Relaxed structures: R-3m Ba3P2O8(0001) on Pm-3m BaSnO3(100)

3 cells of Ba3P2O8(0001) on 5 of BaSnO3(100), with [1-210] along [011]; the film is strained by +4.6% and +0.7% in the plane and −1.4% along its normal. The learned potential PET-MAD placed the film on the substrate, for up to three pairs of terminations. DFT then relaxed up to 6 Å on each side of the interface, with the rest of the substrate held and the rest of the film rigid, and the same atoms of each slab alone.

The interface (52 Ba, 147 O, 18 P and 25 Sn atoms), relaxed in r2SCAN+rVV10:
242
Lattice="4.1233 4.1233 0 -12.3698 8.2465 0 0 0 53.76" pbc="T T F"
O -2.065 2.06 7.071
O 2.059 2.06 7.071
O -6.188 6.183 7.071
O -2.065 6.183 7.071
O -6.188 10.307 7.071
Ba -4.122 4.122 7.195
Ba 0.001 4.122 7.195
Ba -12.368 8.245 7.195
Ba -8.245 8.245 7.195
Ba -4.122 8.245 7.195
Sn -2.063 2.059 9.11
O 0 2.06 9.131
Sn 2.061 2.059 9.11
O -2.061 4.122 9.131
O 2.062 4.122 9.131
O -8.246 6.183 9.131
Sn -6.186 6.183 9.11
O -4.123 6.183 9.131
Sn -2.063 6.183 9.11
O 0 6.183 9.131
O -10.308 8.245 9.131
O -6.184 8.245 9.131
O -2.061 8.245 9.131
O -8.247 10.306 9.131
Sn -6.186 10.306 9.11
O -2.063 2.062 11.181
O 2.061 2.062 11.181
Ba -4.126 4.12 11.21
Ba -0.003 4.12 11.21
Ba 4.121 4.12 11.21
O -6.186 6.185 11.181
O -2.063 6.185 11.181
Ba -8.249 8.244 11.21
Ba -4.126 8.244 11.21
O -6.186 10.309 11.181
Sn -2.062 2.062 13.244
O 0 2.062 13.244
Sn 2.062 2.062 13.244
O -6.185 4.123 13.244
O -2.062 4.123 13.244
O 2.062 4.123 13.244
O -8.247 6.185 13.244
Sn -6.185 6.185 13.244
O -4.123 6.185 13.244
Sn -2.062 6.185 13.244
O 0 6.185 13.244
O -10.308 8.246 13.244
O -6.185 8.246 13.244
O -8.246 10.308 13.244
Sn -6.185 10.308 13.244
Ba 0 0 15.306
O -2.062 2.062 15.306
O 2.062 2.062 15.306
Ba -4.123 4.123 15.306
Ba 0 4.123 15.306
O -6.185 6.185 15.306
O -2.062 6.185 15.306
Ba -8.246 8.246 15.306
Ba -4.123 8.246 15.306
O -6.185 10.308 15.306
Sn -2.062 2.062 17.367
O 0 2.062 17.367
Sn 2.062 2.062 17.367
O -6.185 4.123 17.367
O -2.062 4.123 17.367
O 2.062 4.123 17.367
O -8.247 6.185 17.367
Sn -6.185 6.185 17.367
O -4.123 6.185 17.367
Sn -2.062 6.185 17.367
O 0 6.185 17.367
O -10.308 8.246 17.367
O -6.185 8.246 17.367
O -8.246 10.308 17.367
Sn -6.185 10.308 17.367
Ba 0 0 19.429
O -2.062 2.062 19.429
O 2.062 2.062 19.429
Ba -4.123 4.123 19.429
Ba 0 4.123 19.429
O -6.185 6.185 19.429
O -2.062 6.185 19.429
Ba -8.246 8.246 19.429
Ba -4.123 8.246 19.429
O -6.185 10.308 19.429
Sn -6.2 6.178 21.426
O -4.126 6.168 21.424
Sn -2.041 2.061 21.508
O 0.016 2.079 21.521
Sn 2.068 2.079 21.528
O -2.054 4.11 21.481
O 2.073 4.136 21.514
O -8.265 6.176 21.483
Sn -2.065 6.171 21.467
O 0.012 6.177 21.528
O -6.205 8.249 21.451
O -2.065 8.23 21.461
O -10.31 8.263 21.549
O -8.257 10.328 21.499
Sn -6.2 10.313 21.511
O -6.128 6.179 23.409
Ba -4.117 4.08 23.528
O -2.116 6.138 23.505
Ba -4.2 8.225 23.47
O -2.015 2.081 23.611
Ba 0.058 4.135 23.626
Ba -8.3 8.292 23.628
O -6.234 10.267 23.587
O 2.074 2.133 23.661
Ba -12.315 8.266 23.668
Sn -6.267 6.097 25.345
O -8.252 6.125 25.354
O -2.153 8.214 25.381
Sn -2.179 6.223 25.507
O -1.918 4.204 25.587
O -4.218 6.124 25.587
O -0.033 6.249 25.593
O -6.197 8.119 25.591
Sn -2.048 2.159 25.659
O -10.275 8.259 25.66
Sn -6.116 10.208 25.69
O -8.162 10.451 25.663
O 0.025 2.03 25.822
O 2.027 4.214 25.813
Sn -10.213 10.34 25.762
Ba -11.903 8.168 27.838
O -5.989 10.037 27.826
Ba -0.281 4.911 27.925
O -9.813 10.198 27.958
O -2.542 3.089 28.235
Ba -5.402 6.905 28.171
O -4.883 4.099 28.364
O -2.861 5.623 28.401
O -3.755 8.919 28.406
O -8.107 7.288 28.573
O 0.313 2.51 28.828
P -3.432 4.227 28.826
O 2.115 4.263 28.818
P -8.817 5.96 28.783
P 1.795 2.785 29.067
O -5.215 9.846 30.215
O -3.377 4.133 30.381
Ba -2.329 7.598 30.37
Ba -7.971 9.069 30.431
O 2.24 2.384 30.462
O -11.5 7.886 30.466
Ba -1.499 2.032 30.572
O -0.299 5.28 30.557
O -5.818 6.498 30.559
P -11.345 7.968 31.988
P -0.356 5.227 32.087
P -5.792 6.592 32.087
O -9.898 8.341 32.427
O -4.368 7.001 32.548
O 0.02 0.773 32.553
O -0.754 3.804 32.563
O -6.173 5.18 32.623
O -1.387 6.267 32.59
O -6.828 7.644 32.56
O -7.569 10.688 32.594
O 1.05 5.577 32.655
Ba 1.978 2.932 33.068
Ba -3.52 4.306 33.068
Ba -4.894 9.804 33.068
Ba -1.219 2.004 34.772
Ba -2.593 7.502 34.772
Ba -8.091 8.876 34.772
O 0.731 4.176 35.279
O -1.717 4.834 35.317
O -4.767 5.55 35.279
O -7.215 6.208 35.317
O 0.073 6.634 35.322
O -10.264 6.925 35.279
O -5.425 8.009 35.322
O -10.923 9.383 35.322
O -8.59 11.706 35.317
P -0.295 5.207 35.822
P -5.793 6.582 35.822
P -11.29 7.956 35.822
O -1.258 2.039 37.352
Ba 1.986 2.929 37.354
Ba -3.512 4.304 37.354
O -0.27 5.181 37.358
O -5.768 6.555 37.358
O -2.632 7.537 37.352
O -11.265 7.93 37.358
O -8.13 8.912 37.352
Ba -4.886 9.801 37.354
P -1.233 2.02 38.888
P -2.607 7.517 38.888
P -8.105 8.892 38.888
O 0.191 2.39 39.391
O -2.254 3.058 39.428
O -5.307 3.765 39.391
O 2.516 4.719 39.393
O -2.982 6.094 39.393
O -8.479 7.468 39.393
O -3.628 8.555 39.428
O -6.681 9.262 39.391
O -9.126 9.93 39.428
Ba -0.313 5.222 39.938
Ba -5.811 6.597 39.938
Ba -11.308 7.971 39.938
Ba 1.988 2.921 41.642
Ba -3.51 4.295 41.642
Ba -4.884 9.793 41.642
O -0.185 0.969 42.149
O -1.56 6.467 42.149
O -7.058 7.841 42.149
O -0.843 3.427 42.193
O -6.341 4.802 42.193
O 1.49 5.75 42.188
O -4.008 7.124 42.188
O -9.506 8.499 42.188
O -7.715 10.3 42.193
P -1.211 2 42.681
P -2.585 7.498 42.681
P -8.083 8.872 42.681
O -1.186 1.972 44.224
O 1.924 2.966 44.198
O -3.574 4.34 44.198
O -2.561 7.47 44.224
O -8.058 8.844 44.224
O -4.948 9.838 44.198
Ba -0.291 5.215 44.275
Ba -5.789 6.59 44.275
Ba -11.287 7.964 44.275
P 1.972 2.938 45.742
P -3.525 4.312 45.742
P -4.9 9.81 45.742
O -2.102 4.679 46.237
O -7.599 6.053 46.237
O -8.974 11.551 46.237
O -3.884 2.892 46.253
O 0.96 3.955 46.316
O -4.538 5.329 46.316
O -10.035 6.703 46.316
O -5.258 8.389 46.253
O -10.756 9.764 46.253
Ba -1.221 2.011 46.685
Ba -2.596 7.508 46.685
Ba -8.094 8.883 46.685

The strained slab of R-3m Ba3P2O8(0001) alone (27 Ba, 72 O and 18 P atoms), relaxed in r2SCAN+rVV10:
117
Lattice="4.1233 4.1233 0 -12.3698 8.2465 0 0 0 32" pbc="T T F"
Ba -0.341 5.237 6.677
Ba -5.838 6.612 6.677
Ba -11.335 7.987 6.677
O -2.517 3.293 6.999
O -3.891 8.792 6.999
O -9.39 10.163 6.998
O 0.544 2.57 7.105
O -4.953 3.943 7.103
O 2.328 4.353 7.099
O -3.17 5.728 7.101
O -8.668 7.103 7.1
O -6.327 9.441 7.104
P 1.972 2.927 7.595
P -3.526 4.302 7.596
P -4.9 9.8 7.596
Ba -1.276 2.046 9.079
O 2.036 2.869 9.138
O -3.464 4.242 9.138
O -0.351 5.255 9.132
O -5.849 6.629 9.132
Ba -2.649 7.545 9.079
O -11.346 8.004 9.132
Ba -8.148 8.919 9.079
O -4.837 9.742 9.138
P -0.339 5.239 10.676
P -5.837 6.614 10.676
P -11.335 7.988 10.676
O 0.003 0.772 11.196
O -0.715 3.815 11.168
O -6.213 5.19 11.168
O 1.083 5.615 11.172
O -1.372 6.27 11.196
O -4.414 6.99 11.172
O -6.869 7.645 11.196
O -9.912 8.364 11.172
O -7.587 10.688 11.168
Ba 1.963 2.936 11.709
Ba -3.535 4.311 11.709
Ba -4.909 9.809 11.709
Ba -1.234 2.009 13.413
Ba -2.608 7.507 13.413
Ba -8.106 8.881 13.413
O 0.716 4.181 13.92
O -4.782 5.555 13.92
O -10.279 6.929 13.92
O -1.732 4.838 13.959
O -7.23 6.213 13.959
O 0.058 6.639 13.964
O -5.44 8.014 13.964
O -10.937 9.388 13.964
O -8.604 11.71 13.959
P -0.31 5.212 14.464
P -5.808 6.586 14.464
P -11.305 7.961 14.464
O -1.273 2.044 15.994
Ba 1.971 2.934 15.996
Ba -3.526 4.308 15.996
O -0.285 5.185 15.999
O -5.782 6.56 15.999
O -2.647 7.542 15.994
O -11.28 7.934 15.999
O -8.145 8.916 15.994
Ba -4.901 9.806 15.996
P -1.248 2.024 17.529
P -2.622 7.522 17.529
P -8.12 8.896 17.529
O 0.176 2.395 18.032
O -5.322 3.769 18.032
O 2.501 4.724 18.035
O -2.996 6.098 18.035
O -8.494 7.473 18.035
O -6.696 9.267 18.032
O -2.269 3.062 18.069
O -3.643 8.56 18.069
O -9.141 9.934 18.069
Ba -0.328 5.227 18.58
Ba -5.825 6.601 18.58
Ba -11.323 7.976 18.58
Ba 1.973 2.925 20.284
Ba -3.524 4.3 20.284
Ba -4.899 9.797 20.284
O -0.2 0.974 20.791
O -0.858 3.432 20.835
O -6.356 4.806 20.835
O 1.475 5.755 20.83
O -1.575 6.471 20.791
O -4.023 7.129 20.83
O -7.072 7.846 20.791
O -9.521 8.504 20.83
O -7.73 10.304 20.835
P -1.226 2.005 21.323
P -2.6 7.502 21.323
P -8.098 8.877 21.323
O 1.909 2.971 22.84
O -3.588 4.345 22.84
O -4.963 9.843 22.84
O -1.201 1.977 22.865
Ba -0.306 5.22 22.917
Ba -5.804 6.594 22.917
O -2.576 7.474 22.865
Ba -11.302 7.969 22.917
O -8.073 8.849 22.865
P 1.958 2.942 24.384
P -3.54 4.317 24.384
P -4.915 9.814 24.384
O -3.899 2.897 24.895
O -2.116 4.683 24.879
O -7.614 6.058 24.879
O -5.273 8.394 24.895
O -10.771 9.769 24.895
O -8.989 11.555 24.879
O 0.945 3.959 24.958
O -4.552 5.334 24.958
O -10.05 6.708 24.958
Ba -1.236 2.015 25.326
Ba -2.611 7.513 25.326
Ba -8.108 8.887 25.326

The interface (52 Ba, 147 O, 18 P and 25 Sn atoms), relaxed in r2SCAN+rVV10:
242
Lattice="4.1233 4.1233 0 -12.3698 8.2465 0 0 0 53.76" pbc="T T F"
O -0.001 2.059 7.043
O -6.182 4.121 7.043
O -2.059 4.122 7.043
O 2.064 4.122 7.043
O -8.248 6.182 7.043
O -4.124 6.182 7.043
O -0.001 6.182 7.043
O -10.306 8.245 7.043
O -6.182 8.245 7.043
O -8.248 10.306 7.043
Sn -2.063 2.06 7.061
Sn 2.06 2.06 7.061
Sn -6.187 6.184 7.061
Sn -2.063 6.184 7.061
Sn -6.187 10.307 7.061
Ba -4.125 4.12 9.034
Ba -0.002 4.12 9.034
Ba 4.122 4.12 9.034
Ba -8.248 8.243 9.034
Ba -4.125 8.243 9.034
O -2.062 2.061 9.088
O 2.062 2.061 9.088
O -6.185 6.184 9.088
O -2.062 6.184 9.088
O -6.185 10.307 9.088
Sn -2.061 2.06 11.149
O 0.001 2.061 11.144
O -6.183 4.122 11.144
O -2.059 4.122 11.144
O 2.064 4.122 11.144
O -8.246 6.184 11.144
Sn -6.184 6.183 11.149
O -4.123 6.185 11.144
Sn -2.061 6.183 11.149
O 0.001 6.184 11.144
O -10.306 8.245 11.144
O -6.183 8.245 11.144
Sn -10.307 10.306 11.149
O -8.246 10.308 11.144
Sn -6.184 10.306 11.149
Ba 0 0 13.204
O -2.062 2.062 13.204
O 2.062 2.062 13.204
Ba -4.123 4.123 13.204
Ba 0 4.123 13.204
O -6.185 6.185 13.204
O -2.062 6.185 13.204
Ba -8.246 8.246 13.204
Ba -4.123 8.246 13.204
O -6.185 10.308 13.204
Sn -2.062 2.062 15.266
O 0 2.062 15.266
Sn 2.062 2.062 15.266
O -6.185 4.123 15.266
O -2.062 4.123 15.266
O 2.062 4.123 15.266
O -8.247 6.185 15.266
Sn -6.185 6.185 15.266
O -4.123 6.185 15.266
Sn -2.062 6.185 15.266
O 0 6.185 15.266
O -10.308 8.246 15.266
O -6.185 8.246 15.266
O -8.246 10.308 15.266
Sn -6.185 10.308 15.266
Ba 0 0 17.327
O -2.062 2.062 17.327
O 2.062 2.062 17.327
Ba -4.123 4.123 17.327
Ba 0 4.123 17.327
O -6.185 6.185 17.327
O -2.062 6.185 17.327
Ba -8.246 8.246 17.327
Ba -4.123 8.246 17.327
O -6.185 10.308 17.327
Sn -2.062 2.062 19.389
O 0 2.062 19.389
Sn 2.062 2.062 19.389
O -6.185 4.123 19.389
O -2.062 4.123 19.389
O 2.062 4.123 19.389
O -8.247 6.185 19.389
Sn -6.185 6.185 19.389
O -4.123 6.185 19.389
Sn -2.062 6.185 19.389
O 0 6.185 19.389
O -10.308 8.246 19.389
O -6.185 8.246 19.389
O -8.246 10.308 19.389
Sn -6.185 10.308 19.389
O -2.091 2.043 21.445
O 2.057 2.085 21.445
Ba -4.138 4.116 21.426
Ba -0.029 4.095 21.425
O -2.027 6.174 21.447
Ba -8.22 8.268 21.437
Ba -4.1 8.274 21.428
Ba -8.255 12.354 21.423
O -6.222 6.232 21.452
O -6.14 10.274 21.453
O -4.107 6.171 23.323
O -10.347 8.255 23.338
Sn -2.144 1.979 23.505
O -0.07 2.013 23.52
O -2.127 4.055 23.542
O 2.01 4.062 23.483
O -6.189 4.163 23.518
O -0.061 6.117 23.506
Sn -2.107 6.174 23.523
Sn -6.098 6.257 23.53
Sn -10.317 10.259 23.518
O -8.211 10.286 23.532
Sn -6.119 10.39 23.534
O -8.16 6.333 23.599
O -6.041 8.335 23.593
Ba -0.215 3.887 25.415
Ba -4.156 4 25.449
Ba 4.007 4.089 25.424
O -2.197 6.184 25.537
Ba -3.934 8.517 25.48
O -10.338 10.193 25.528
O -2.204 1.9 25.578
O -5.944 6.262 25.583
Ba -7.957 8.437 25.555
O -6.122 10.515 25.595
Ba -4.604 6.398 28.029
Ba -10.151 7.654 28.044
Ba 1.202 5.306 28.103
O -1.045 3.294 28.321
O -6.724 4.497 28.318
O -8.18 9.895 28.286
O -3.492 3.917 28.365
O 3.657 4.108 28.388
O -7.489 6.905 28.433
O -5.041 9.146 28.512
O 1.798 2.42 28.638
O -1.709 5.693 28.667
P -2.083 4.243 28.978
P -7.746 5.468 28.963
P -9.106 10.945 28.964
Ba 0.038 1.89 30.49
O -2.141 3.96 30.496
O -7.606 5.436 30.496
O -4.569 6.376 30.539
Ba -1.241 7.507 30.483
O -9.929 7.845 30.544
Ba -6.935 8.678 30.472
O -8.841 10.94 30.486
O 1.068 5.076 30.573
P 1.019 5.073 32.108
P -4.505 6.444 32.076
P -9.991 7.807 32.08
O -3.072 6.84 32.526
O -1.695 1.328 32.642
O 0.628 3.647 32.59
O -4.862 5.035 32.633
O -0.031 6.105 32.594
O -5.532 7.486 32.584
O -8.58 8.178 32.625
O -11.031 8.844 32.581
O -6.262 10.507 32.556
Ba -2.194 4.142 33.11
Ba -7.692 5.517 33.11
Ba -9.066 11.015 33.11
Ba 0.107 1.841 34.814
Ba -1.267 7.338 34.814
Ba -6.765 8.713 34.814
O 2.057 4.012 35.321
O -3.441 5.387 35.321
O -8.938 6.761 35.321
O -2.724 2.347 35.365
O -0.391 4.67 35.36
O -5.889 6.044 35.36
O -4.099 7.845 35.365
O -9.597 9.22 35.365
O -7.264 11.542 35.36
P 1.031 5.044 35.865
P -4.467 6.418 35.865
P -9.965 7.792 35.865
O 0.068 1.876 37.395
Ba -2.186 4.14 37.397
O 1.056 5.017 37.4
Ba -7.683 5.514 37.397
O -4.442 6.391 37.4
O -1.306 7.374 37.395
O -9.939 7.766 37.4
O -6.804 8.748 37.395
Ba -9.058 11.012 37.397
P 0.093 1.856 38.93
P -1.281 7.354 38.93
P -6.779 8.728 38.93
O -0.281 0.432 39.436
O 1.517 2.227 39.433
O -3.981 3.601 39.433
O -1.656 5.93 39.436
O -7.153 7.304 39.436
O -5.355 9.099 39.433
O -0.928 2.894 39.47
O -2.302 8.392 39.47
O -7.8 9.766 39.47
Ba 1.013 5.059 39.981
Ba -4.485 6.433 39.981
Ba -9.982 7.808 39.981
Ba -2.183 4.131 41.685
Ba -7.681 5.506 41.685
Ba -9.056 11.003 41.685
O -1.308 1.463 42.231
O 0.483 3.264 42.236
O -5.015 4.638 42.236
O -0.234 6.303 42.192
O -2.682 6.961 42.231
O -5.731 7.677 42.192
O -8.18 8.335 42.231
O -11.229 9.052 42.192
O -6.39 10.136 42.236
P 0.115 1.836 42.723
P -1.259 7.334 42.723
P -6.757 8.708 42.723
O -2.248 4.177 44.241
O -7.745 5.551 44.241
O -9.12 11.049 44.241
O 0.14 1.808 44.266
Ba 1.035 5.052 44.318
Ba -4.463 6.426 44.318
O -1.235 7.306 44.266
Ba -9.961 7.8 44.318
O -6.732 8.681 44.266
P -2.199 4.148 45.785
P -7.697 5.523 45.785
P -9.072 11.02 45.785
O -2.558 2.728 46.296
O -0.776 4.515 46.28
O -6.273 5.889 46.28
O -3.932 8.226 46.296
O -9.43 9.6 46.296
O -7.648 11.387 46.28
O 2.286 3.791 46.359
O -3.212 5.165 46.359
O -8.709 6.54 46.359
Ba 0.105 1.847 46.727
Ba -1.27 7.345 46.727
Ba -6.768 8.719 46.727
